Relaxed structures: I-42d MgGeAs2(100) on C2/c V2Se9(110)

2 cells of MgGeAs2(100) on 2 of V2Se9(110), with [001] along [1-12]; the film is strained by +1.0% and +0.3% in the plane and −0.7% along its normal. The learned potential PET-MAD placed the film on the substrate, for up to three pairs of terminations. DFT then relaxed up to 6 Å on each side of the interface, with the rest of the substrate held and the rest of the film rigid, and the same atoms of each slab alone.

The interface (64 As, 32 Ge, 32 Mg, 108 Se and 24 V atoms), relaxed in r2SCAN+rVV10:
260
Lattice="7.5949 8.178 0 -8.7046 8.178 0 0 0 61.44" pbc="T T F"
Se -3.139 5.797 6.521
Se 5.01 5.797 6.521
Se -5.596 11.335 7.363
Se 2.554 11.335 7.363
Se -1.121 5.812 7.627
Se -1.676 13.99 7.627
V -2.721 4.095 8.184
V -3.276 12.273 8.184
Se -3.16 9.854 8.516
Se 4.99 9.854 8.516
Se 1.713 4.207 8.937
Se 1.159 12.385 8.937
Se -5.512 7.87 9.101
Se 2.638 7.87 9.101
Se -7.526 8.987 9.073
Se 0.623 8.987 9.073
Se -0.784 3.017 9.329
Se -1.339 11.195 9.329
V -5.54 10.364 9.705
V 2.61 10.364 9.705
Se -3.737 4.621 10.14
Se -4.292 12.799 10.14
Se 0.354 6.111 11.197
Se -2.001 7.09 11.207
Se 6.149 7.09 11.207
Se -0.201 14.289 11.197
V -6.565 8.382 11.316
V 1.585 8.382 11.316
Se -4.455 9.686 11.855
Se 3.694 9.686 11.855
Se 2.251 2.63 12.009
Se 1.696 10.808 12.009
Se -0.31 0.729 12.16
Se -5.359 6.322 12.166
Se 2.791 6.322 12.166
Se -0.865 8.907 12.16
Se -1.84 4.296 13.33
Se -2.394 12.474 13.33
V -0.838 6.608 13.434
V -1.393 14.786 13.434
Se -6.539 7.539 13.799
Se 1.61 7.539 13.799
Se 0.135 4.526 14.481
Se -0.419 12.704 14.481
Se -2.91 7.455 14.578
Se 5.24 7.455 14.578
Se -4.385 4.442 15.261
Se 3.765 4.442 15.261
V -1.936 5.373 15.626
V -2.491 13.551 15.626
Se -0.934 7.684 15.729
Se -1.489 15.862 15.729
Se -1.91 3.074 16.899
Se -5.565 5.659 16.893
Se 2.585 5.659 16.893
Se -2.465 11.252 16.899
Se 1.72 2.322 17.12
Se -5.009 9.326 17.1
Se 3.14 9.326 17.1
Se 1.165 10.5 17.12
Se -0.729 4.897 17.806
V -4.913 11.777 17.75
V 3.237 11.777 17.75
Se -1.284 13.075 17.806
Se -3.147 5.891 17.861
Se 5.003 5.891 17.861
Se -7.222 7.548 19.245
Se 0.928 7.548 19.245
Se -1.49 8.542 19.3
Se 6.659 8.542 19.3
V -6.011 9.84 19.356
V 2.139 9.84 19.356
Se 2.79 4.113 20.006
Se -3.939 11.117 19.986
Se 4.21 11.117 19.986
Se 2.235 12.291 20.006
Se 0.245 2.187 20.207
Se -4.804 7.78 20.213
Se 3.346 7.78 20.213
Se -0.31 10.365 20.207
Se -1.285 5.755 21.377
Se -1.84 13.933 21.377
V -8.433 8.066 21.48
V -0.283 8.066 21.48
Se -5.985 8.997 21.846
Se 2.165 8.997 21.846
Se 0.69 5.984 22.528
Se 0.136 14.162 22.528
Se -2.355 8.914 22.625
Se 5.795 8.914 22.625
Se -3.83 5.9 23.308
Se 4.32 5.9 23.308
V -1.381 6.832 23.672
V -1.936 15.01 23.672
Se 0.175 0.965 23.776
Se -0.38 9.143 23.776
Se 2.325 3.669 24.905
Se -5.055 7.1 24.886
Se 3.102 7.07 24.93
Se -1.913 12.672 24.909
Se -1.357 4.588 24.985
Se -4.385 10.713 25.119
Se 1.737 11.886 25.121
Se 3.758 10.804 25.199
V 4.338 4.993 25.718
V -3.826 5.085 25.796
Se -0.234 6.446 25.89
Se 5.57 7.273 25.929
Se -2.625 7.378 25.905
Se -0.776 14.492 25.871
Se -6.614 8.866 27.062
V -5.7 11.293 27.209
V 2.686 11.35 27.384
Se -0.89 2.206 27.501
Se -1.191 10.064 27.487
Se 1.839 8.934 27.552
Se 3.312 5.508 27.92
Se 0.771 3.849 28.01
Se -4.952 5.644 27.974
Se -3.532 12.303 27.988
Se -2.948 4.476 28.132
Se 0.258 11.762 28.205
Se 3.923 9.516 28.463
Se -5.254 9.479 28.908
V 0.966 1.64 29.004
V 0.167 9.487 29.419
Se 7.016 8.101 29.705
Se -1.742 8.018 29.855
Se 1.266 7.109 30.32
Se 1.9 10.836 30.976
Se -0.152 15.056 31.12
Se 1.362 2.648 31.185
As 3.516 6.886 31.228
As -0.457 10.86 31.411
As -4.966 10.844 31.544
As -0.677 7.047 31.779
Ge -0.729 4.558 32.467
Mg 0.128 0.702 32.603
Mg 3.144 9.103 32.646
Mg -1.201 13.218 32.566
Ge 3.347 4.992 32.777
Ge -4.733 8.63 32.797
Mg -4.705 5.768 32.88
Ge -0.713 9.143 33.121
As 1.246 4.979 33.985
As -2.546 4.982 34.132
As 5.4 9.213 34.135
As -3.302 13.402 34.097
As -2.821 9.2 34.246
As -6.646 9.02 34.31
As 0.825 13.247 34.298
As 1.268 9.182 34.44
Ge -2.459 3.033 35.604
Ge 5.449 7.181 35.594
Mg 1.627 3.016 35.663
Mg 1.364 6.928 35.709
Ge -6.807 7.093 35.702
Mg -2.7 7.067 35.707
Ge 1.106 11.223 35.701
Mg -2.987 11.329 35.682
As 3.121 11.195 37.006
As -1.231 15.284 37.006
As -0.505 3.126 37.149
As 3.504 7.005 37.147
As -4.858 7.215 37.149
As -0.849 11.094 37.147
As -0.675 7.11 37.287
As -5.027 11.199 37.287
Mg -0.26 0.978 38.613
Mg -4.612 5.067 38.613
Ge -0.538 5.069 38.62
Ge 3.538 5.062 38.62
Mg 3.257 9.149 38.618
Ge -4.89 9.158 38.62
Ge -0.814 9.151 38.62
Mg -1.095 13.238 38.618
As 1.5 5.062 39.957
As -2.853 9.151 39.957
As -2.47 4.96 40.097
As -6.822 9.049 40.097
As 1.116 9.26 40.099
As -3.236 13.349 40.099
As 5.299 9.155 40.238
As 0.946 13.244 40.238
Ge -2.436 3.017 41.571
Mg 1.636 3.015 41.569
Ge -6.788 7.106 41.571
Mg -2.717 7.104 41.569
Mg 1.362 7.112 41.564
Ge 5.436 7.113 41.57
Mg -2.991 11.201 41.564
Ge 1.083 11.203 41.57
As 3.121 11.195 42.907
As -1.231 15.284 42.907
As -0.505 3.126 43.05
As 3.504 7.005 43.047
As -4.858 7.215 43.05
As -0.849 11.094 43.047
As -0.675 7.11 43.188
As -5.027 11.199 43.188
Mg -0.26 0.978 44.514
Mg -4.612 5.067 44.514
Ge -0.538 5.069 44.521
Ge 3.538 5.062 44.521
Mg 3.257 9.149 44.519
Ge -4.89 9.158 44.521
Ge -0.814 9.151 44.521
Mg -1.095 13.238 44.519
As 1.5 5.062 45.858
As -2.853 9.151 45.858
As -2.47 4.96 45.998
As -6.822 9.049 45.998
As 1.116 9.26 46
As -3.236 13.349 46
As 5.299 9.155 46.139
As 0.946 13.244 46.139
Ge -2.436 3.017 47.472
Mg 1.636 3.015 47.47
Ge -6.788 7.106 47.472
Mg -2.717 7.104 47.47
Mg 1.362 7.112 47.465
Ge 5.436 7.113 47.471
Mg -2.991 11.201 47.465
Ge 1.083 11.203 47.471
As 3.121 11.195 48.809
As -1.231 15.284 48.809
As 3.504 7.005 48.949
As -0.849 11.094 48.949
As -0.505 3.126 48.951
As -4.858 7.215 48.951
As -0.675 7.11 49.089
As -5.027 11.199 49.089
Mg 3.024 9.167 50.296
Mg -1.329 13.256 50.296
Ge -0.524 5.09 50.434
Ge -4.876 9.179 50.434
Mg -0.204 0.967 50.451
Ge 3.57 5.026 50.456
Mg -4.557 5.056 50.451
Ge -0.782 9.115 50.456
As 5.094 9.224 51.722
As 0.741 13.313 51.722
As 1.526 5.085 51.834
As -2.826 9.173 51.834
As -2.342 4.929 52.019
As -6.694 9.018 52.019
As 1.062 9.383 52.032
As -3.29 13.472 52.032
Mg 2.344 7.326 52.951
Mg -2.009 11.415 52.951
Mg 0.992 2.877 53.172
Mg -3.36 6.965 53.172
Ge -2.643 2.856 53.336
Ge -6.995 6.945 53.336
Ge 5.015 7.384 53.34
Ge 0.663 11.473 53.34
As 7.069 7.788 54.707
As 2.717 11.877 54.707
As -0.776 2.065 54.908
As -5.128 6.154 54.908

The strained slab of I-42d MgGeAs2(100) alone (64 As, 32 Ge and 32 Mg atoms), relaxed in r2SCAN+rVV10:
128
Lattice="7.5949 8.178 0 -8.7046 8.178 0 0 0 38.4" pbc="T T F"
As 2.482 6.636 7.352
As -1.87 10.725 7.353
As 0.011 6.755 7.561
As -4.342 10.846 7.561
Ge -0.275 4.617 8.889
Ge 3.384 4.839 8.921
Ge -4.628 8.707 8.887
Ge -0.969 8.928 8.921
Mg 3.142 8.491 9.048
Mg -1.209 12.58 9.049
Mg -0.127 1.936 9.241
Mg -4.478 6.027 9.241
As -2.371 4.888 10.226
As -6.723 8.977 10.227
As 1.063 9.329 10.265
As -3.288 13.418 10.265
As 5.306 9.146 10.406
As 0.955 13.236 10.406
As 1.54 4.835 10.504
As -2.813 8.923 10.504
Ge -2.49 3.012 11.784
Ge -6.842 7.101 11.784
Mg 1.335 7.11 11.773
Ge 5.454 7.102 11.807
Mg -3.017 11.198 11.773
Ge 1.102 11.191 11.807
Mg 1.664 2.757 11.929
Mg -2.689 6.846 11.93
As 3.111 11.172 13.156
As -1.241 15.261 13.156
As -0.515 3.103 13.298
As 3.494 6.982 13.296
As -4.868 7.192 13.298
As -0.858 11.071 13.296
As -0.685 7.087 13.437
As -5.037 11.176 13.437
Mg -0.27 0.955 14.763
Mg -4.622 5.044 14.763
Ge -0.548 5.046 14.769
Ge 3.528 5.039 14.77
Ge -4.9 9.135 14.769
Ge -0.824 9.128 14.77
Mg 3.247 9.126 14.768
Mg -1.105 13.215 14.768
As 1.49 5.039 16.106
As -2.862 9.128 16.106
As -2.48 4.938 16.246
As -6.832 9.027 16.246
As 1.106 9.237 16.249
As -3.246 13.326 16.249
As 5.289 9.132 16.387
As 0.936 13.221 16.387
Ge -2.445 2.994 17.72
Mg 1.626 2.992 17.718
Ge -6.798 7.083 17.72
Mg -2.727 7.081 17.718
Mg 1.352 7.089 17.713
Ge 5.426 7.091 17.72
Mg -3.001 11.178 17.713
Ge 1.074 11.18 17.72
As 3.111 11.172 19.057
As -1.241 15.261 19.057
As -0.515 3.103 19.199
As 3.494 6.982 19.197
As -4.868 7.192 19.199
As -0.858 11.071 19.197
As -0.685 7.087 19.338
As -5.037 11.176 19.338
Mg -0.27 0.955 20.664
Mg -4.622 5.044 20.664
Ge -0.548 5.046 20.67
Ge 3.528 5.039 20.671
Ge -4.9 9.135 20.67
Ge -0.824 9.128 20.671
Mg 3.247 9.126 20.669
Mg -1.105 13.215 20.669
As 1.49 5.039 22.007
As -2.862 9.128 22.007
As -2.48 4.938 22.148
As -6.832 9.027 22.148
As 1.106 9.237 22.15
As -3.246 13.326 22.15
As 5.289 9.132 22.288
As 0.936 13.221 22.288
Ge -2.445 2.994 23.621
Mg 1.626 2.992 23.619
Ge -6.798 7.083 23.621
Mg -2.727 7.081 23.619
Mg 1.352 7.089 23.614
Ge 5.426 7.091 23.621
Mg -3.001 11.178 23.614
Ge 1.074 11.18 23.621
As 3.111 11.172 24.958
As -1.241 15.261 24.958
As -0.515 3.103 25.1
As 3.494 6.982 25.098
As -4.868 7.192 25.1
As -0.858 11.071 25.098
As -0.685 7.087 25.239
As -5.037 11.176 25.239
Mg 3.014 9.145 26.445
Mg -1.338 13.234 26.445
Mg -0.214 0.944 26.6
Mg -4.567 5.033 26.6
Ge 3.56 5.003 26.606
Ge -0.534 5.067 26.583
Ge -0.792 9.092 26.606
Ge -4.886 9.156 26.583
As 5.084 9.201 27.872
As 0.732 13.29 27.872
As 1.516 5.062 27.983
As -2.836 9.151 27.983
As -2.351 4.907 28.168
As -6.704 8.996 28.168
As 1.053 9.361 28.181
As -3.3 13.45 28.181
Mg 2.334 7.304 29.1
Mg -2.018 11.393 29.1
Mg 0.982 2.854 29.321
Mg -3.37 6.943 29.321
Ge -2.652 2.833 29.485
Ge -7.005 6.922 29.485
Ge 5.005 7.361 29.489
Ge 0.653 11.45 29.489
As 7.06 7.765 30.857
As 2.707 11.854 30.857
As -0.786 2.042 31.058
As -5.138 6.131 31.058

The interface (64 As, 32 Ge, 32 Mg, 108 Se and 24 V atoms), relaxed in r2SCAN+rVV10:
260
Lattice="7.5949 8.178 0 -8.7046 8.178 0 0 0 61.44" pbc="T T F"
Se -3.139 5.797 6.838
Se 5.01 5.797 6.838
Se -5.596 11.335 7.68
Se 2.554 11.335 7.68
Se -1.121 5.812 7.944
Se -1.676 13.99 7.944
V -2.721 4.095 8.501
V -3.276 12.273 8.501
Se -3.16 9.854 8.833
Se 4.99 9.854 8.833
Se 1.713 4.207 9.254
Se 1.159 12.385 9.254
Se -5.512 7.87 9.418
Se 2.638 7.87 9.418
Se -7.526 8.987 9.39
Se 0.623 8.987 9.39
Se -0.784 3.017 9.646
Se -1.339 11.195 9.646
V -5.54 10.364 10.022
V 2.61 10.364 10.022
Se -3.737 4.621 10.457
Se -4.292 12.799 10.457
Se 0.354 6.111 11.514
Se -2.001 7.09 11.524
Se 6.149 7.09 11.524
Se -0.201 14.289 11.514
V -6.565 8.382 11.633
V 1.585 8.382 11.633
Se -4.455 9.686 12.172
Se 3.694 9.686 12.172
Se 2.251 2.63 12.326
Se 1.696 10.808 12.326
Se -0.31 0.729 12.477
Se -5.359 6.322 12.483
Se 2.791 6.322 12.483
Se -0.865 8.907 12.477
Se -1.84 4.296 13.647
Se -2.394 12.474 13.647
V -0.838 6.608 13.751
V -1.393 14.786 13.751
Se -6.539 7.539 14.116
Se 1.61 7.539 14.116
Se 0.135 4.526 14.798
Se -0.419 12.704 14.798
Se -2.91 7.455 14.895
Se 5.24 7.455 14.895
Se -4.385 4.442 15.578
Se 3.765 4.442 15.578
V -1.936 5.373 15.943
V -2.491 13.551 15.943
Se -0.934 7.684 16.046
Se -1.489 15.862 16.046
Se -1.91 3.074 17.216
Se -5.565 5.659 17.21
Se 2.585 5.659 17.21
Se -2.465 11.252 17.216
Se 1.72 2.322 17.437
Se -5.009 9.326 17.417
Se 3.14 9.326 17.417
Se 1.165 10.5 17.437
Se -0.729 4.897 18.123
V -4.913 11.777 18.067
V 3.237 11.777 18.067
Se -1.284 13.075 18.123
Se -3.147 5.891 18.178
Se 5.003 5.891 18.178
Se -7.222 7.548 19.562
Se 0.928 7.548 19.562
Se -1.49 8.542 19.617
Se 6.659 8.542 19.617
V -6.011 9.84 19.673
V 2.139 9.84 19.673
Se 2.79 4.113 20.323
Se -3.939 11.117 20.303
Se 4.21 11.117 20.303
Se 2.235 12.291 20.323
Se 0.245 2.187 20.524
Se -4.804 7.78 20.53
Se 3.346 7.78 20.53
Se -0.31 10.365 20.524
Se -1.285 5.755 21.694
Se -1.84 13.933 21.694
V -8.433 8.066 21.797
V -0.283 8.066 21.797
Se -5.985 8.997 22.162
Se 2.165 8.997 22.162
Se 0.69 5.984 22.845
Se 0.136 14.162 22.845
Se -2.355 8.914 22.942
Se 5.795 8.914 22.942
Se -3.83 5.9 23.625
Se 4.32 5.9 23.625
V -1.381 6.832 23.989
V -1.936 15.01 23.989
Se 0.175 0.965 24.093
Se -0.38 9.143 24.093
Se -4.993 7.219 25.177
Se 3.123 7.17 25.188
Se -1.399 4.522 25.302
Se -1.945 12.767 25.294
Se 3.49 10.893 25.586
Se 1.542 12.107 25.638
Se 2.182 3.776 25.749
Se -4.486 10.881 25.695
V -3.859 5.152 26.104
V 4.306 5.153 26.136
Se -0.215 6.344 26.202
Se -2.576 7.371 26.165
Se 5.558 7.409 26.176
Se -0.768 14.59 26.202
Se -6.448 9.029 27.723
Se -1.447 10.302 27.692
V 2.544 11.534 27.883
Se 1.607 9.019 27.95
V -5.461 11.415 28.016
Se -4.846 5.883 28.245
Se -0.8 1.992 28.287
Se 3.212 5.794 28.269
Se -2.952 4.567 28.417
Se -3.469 12.877 28.423
Se 3.887 9.402 28.482
Se -3.61 9.592 28.571
Se 0.694 3.675 29.005
Se 0.058 12.07 28.964
V -7.292 9.693 29.79
V 0.244 9.853 29.819
Se -0.989 7.575 29.879
Se -1.046 15.519 29.993
Se 2.057 11.593 30.378
Mg 5.748 9.147 30.551
Ge -2.147 9.466 30.622
Se -5.687 11.413 30.614
Se -5.418 8.37 30.854
Mg -5.713 5.84 31.327
Ge 2.398 5.373 31.684
Se 1.862 8.746 31.706
As 4.636 5.886 31.959
As -0.663 14.214 32.024
As 0.034 5.462 32.094
As 0.249 1.635 32.246
As -0.156 9.939 32.328
As -3.363 5.605 32.403
As -3.915 9.405 32.395
As 4.026 9.796 32.396
Mg 0.072 7.595 33.638
Ge -8.03 7.817 33.628
Mg -4.257 11.95 33.574
Ge 0.362 3.624 33.687
Ge -3.605 3.637 33.786
Mg -0.058 12.073 33.751
Ge -3.879 7.446 33.874
Mg 4.258 7.628 33.861
As -6.018 7.681 35.033
As -1.592 3.563 35.125
As 2.345 3.682 35.161
As 6.433 7.603 35.249
As 2.045 11.692 35.224
As 2.116 7.669 35.345
As -1.957 7.783 35.273
As -2.192 11.794 35.278
Mg -1.485 1.543 36.678
Mg -5.837 5.632 36.678
Mg -1.758 5.639 36.673
Ge 2.316 5.641 36.679
Mg -6.111 9.728 36.673
Ge -2.037 9.73 36.679
Ge 2.039 9.723 36.68
Ge -2.313 13.812 36.68
As 4.354 5.634 38.017
As 0.001 9.723 38.017
As 0.384 5.533 38.157
As -3.969 9.622 38.157
As 3.97 9.832 38.159
As -0.383 13.921 38.159
As 0.557 1.549 38.297
As -3.795 5.638 38.297
Ge -3.658 3.597 39.63
Ge 0.418 3.59 39.63
Ge -8.01 7.686 39.63
Ge -3.934 7.679 39.63
Mg 0.137 7.676 39.628
Mg 4.215 7.684 39.624
Mg -4.216 11.765 39.628
Mg -0.137 11.773 39.624
As -1.62 3.589 40.967
As -5.973 7.678 40.967
As 2.348 3.698 41.109
As 6.357 7.577 41.107
As -2.004 7.787 41.109
As 2.005 11.666 41.107
As 2.179 7.682 41.248
As -2.174 11.771 41.248
Mg -1.485 1.543 42.579
Mg -5.837 5.632 42.579
Mg -1.758 5.639 42.574
Ge 2.316 5.641 42.58
Mg -6.111 9.728 42.574
Ge -2.037 9.73 42.58
Ge 2.039 9.723 42.581
Ge -2.313 13.812 42.581
As 4.354 5.634 43.918
As 0.001 9.723 43.918
As 0.384 5.533 44.058
As -3.969 9.622 44.058
As 3.97 9.832 44.06
As -0.383 13.921 44.06
As 0.557 1.549 44.198
As -3.795 5.638 44.198
Ge -3.658 3.597 45.531
Ge 0.418 3.59 45.532
Ge -8.01 7.686 45.531
Ge -3.934 7.679 45.532
Mg 0.137 7.676 45.529
Mg 4.215 7.684 45.525
Mg -4.216 11.765 45.529
Mg -0.137 11.773 45.525
As -1.62 3.589 46.868
As -5.973 7.678 46.868
As 2.348 3.698 47.01
As 6.357 7.577 47.008
As -2.004 7.787 47.01
As 2.005 11.666 47.008
As 2.179 7.682 47.149
As -2.174 11.771 47.149
Mg -1.485 1.543 48.48
Mg -5.837 5.632 48.48
Mg -1.758 5.639 48.475
Ge 2.316 5.641 48.481
Mg -6.111 9.728 48.475
Ge -2.037 9.73 48.481
Ge 2.039 9.723 48.482
Ge -2.313 13.812 48.482
As 4.344 5.663 49.841
As -0.008 9.752 49.841
As 3.993 9.734 49.872
As -0.359 13.823 49.872
As 0.36 5.578 50.013
As -3.992 9.667 50.013
As 0.583 1.517 50.134
As -3.77 5.606 50.134
Ge -3.618 3.461 51.327
Ge -7.97 7.55 51.327
Ge 0.43 3.607 51.512
Ge -3.922 7.696 51.512
Mg 4.139 7.707 51.525
Mg -0.214 11.796 51.525
Mg -0.015 7.784 51.552
Mg -4.367 11.873 51.552
Mg -2.098 5.67 52.698
Mg -6.45 9.759 52.698
As -1.679 3.183 52.835
As 6.433 7.099 52.844
As -6.031 7.272 52.835
As 2.08 11.188 52.844
As 2.13 8.678 53.002
As -2.223 12.767 53.002
As 2.218 4.035 53.084
As -2.134 8.124 53.084
Ge 3.298 9.961 54.61
Ge -1.054 14.05 54.61

The strained slab of I-42d MgGeAs2(100) alone (64 As, 32 Ge and 32 Mg atoms), relaxed in r2SCAN+rVV10:
128
Lattice="7.5949 8.178 0 -8.7046 8.178 0 0 0 38.4" pbc="T T F"
Ge 2.101 4.132 7.269
Ge -2.251 8.236 7.262
Mg -5.889 5.751 8.447
Mg -1.538 1.666 8.453
As 3.59 9.878 8.698
As -0.761 13.969 8.699
As 3.266 5.562 8.768
As -1.086 9.654 8.772
As 0.784 5.413 8.946
As -3.567 9.503 8.949
As 0.918 1.549 9.009
As -3.434 5.636 9.009
Ge -3.66 3.472 10.316
Ge -8.01 7.562 10.317
Mg 0.022 7.705 10.277
Mg 4.054 7.785 10.273
Mg -4.333 11.796 10.279
Mg -0.3 11.876 10.274
Ge 0.431 3.479 10.473
Ge -3.92 7.566 10.472
As -1.654 3.523 11.729
As -6.004 7.612 11.73
As 6.272 7.515 11.77
As 1.919 11.604 11.77
As 2.343 3.615 11.919
As -2.007 7.704 11.918
As 2.075 7.632 11.957
As -2.278 11.721 11.958
Mg -1.552 1.481 13.312
Mg -5.904 5.57 13.312
Mg -1.826 5.577 13.308
Ge 2.248 5.579 13.314
Mg -6.178 9.666 13.308
Ge -2.104 9.668 13.314
Ge 1.972 9.661 13.315
Ge -2.38 13.75 13.315
As 4.286 5.572 14.651
As -0.066 9.661 14.651
As 0.316 5.47 14.791
As -4.036 9.559 14.791
As 3.902 9.77 14.793
As -0.45 13.859 14.793
As 0.49 1.487 14.932
As -3.863 5.576 14.932
Ge -3.725 3.535 16.265
Ge 0.351 3.527 16.265
Ge -8.078 7.624 16.265
Ge -4.002 7.616 16.265
Mg 0.069 7.614 16.263
Mg 4.148 7.622 16.258
Mg -4.283 11.703 16.263
Mg -0.204 11.711 16.258
As -1.688 3.527 17.602
As -6.04 7.616 17.602
As 2.281 3.636 17.744
As 6.29 7.515 17.742
As -2.072 7.725 17.744
As 1.938 11.604 17.742
As 2.111 7.62 17.883
As -2.241 11.709 17.883
Mg -1.552 1.481 19.213
Mg -5.904 5.57 19.213
Mg -1.826 5.577 19.209
Ge 2.248 5.579 19.215
Mg -6.178 9.666 19.209
Ge -2.104 9.668 19.215
Ge 1.972 9.661 19.216
Ge -2.38 13.75 19.216
As 4.286 5.572 20.552
As -0.066 9.661 20.552
As 0.316 5.47 20.692
As -4.036 9.559 20.692
As 3.902 9.77 20.695
As -0.45 13.859 20.695
As 0.49 1.487 20.833
As -3.863 5.576 20.833
Ge -3.725 3.535 22.166
Ge 0.351 3.527 22.166
Ge -8.078 7.624 22.166
Ge -4.002 7.616 22.166
Mg 0.069 7.614 22.164
Mg 4.148 7.622 22.159
Mg -4.283 11.703 22.164
Mg -0.204 11.711 22.159
As -1.688 3.527 23.503
As -6.04 7.616 23.503
As 2.281 3.636 23.645
As 6.29 7.515 23.643
As -2.072 7.725 23.645
As 1.938 11.604 23.643
As 2.111 7.62 23.784
As -2.241 11.709 23.784
Mg -1.552 1.481 25.115
Mg -5.904 5.57 25.115
Mg -1.826 5.577 25.11
Ge 2.248 5.579 25.116
Mg -6.178 9.666 25.11
Ge -2.104 9.668 25.116
Ge 1.972 9.661 25.117
Ge -2.38 13.75 25.117
As 4.277 5.601 26.475
As -0.075 9.69 26.475
As 3.925 9.671 26.506
As -0.427 13.76 26.506
As 0.293 5.516 26.648
As -4.06 9.605 26.648
As 0.515 1.455 26.768
As -3.837 5.544 26.768
Ge 3.91 11.576 27.961
Ge -0.443 15.665 27.961
Ge 0.363 3.545 28.147
Ge -3.99 7.634 28.147
Mg 4.071 7.645 28.159
Mg -0.082 7.721 28.186
Mg -0.281 11.734 28.159
Mg -4.435 11.81 28.186
Mg -2.166 5.608 29.332
Mg -6.518 9.697 29.332
As -1.746 3.12 29.47
As 6.365 7.036 29.478
As -6.098 7.209 29.47
As 2.013 11.125 29.478
As 2.062 8.616 29.637
As -2.29 12.705 29.637
As 2.151 3.973 29.719
As -2.202 8.062 29.719
Ge 3.231 9.899 31.245
Ge -1.121 13.988 31.245
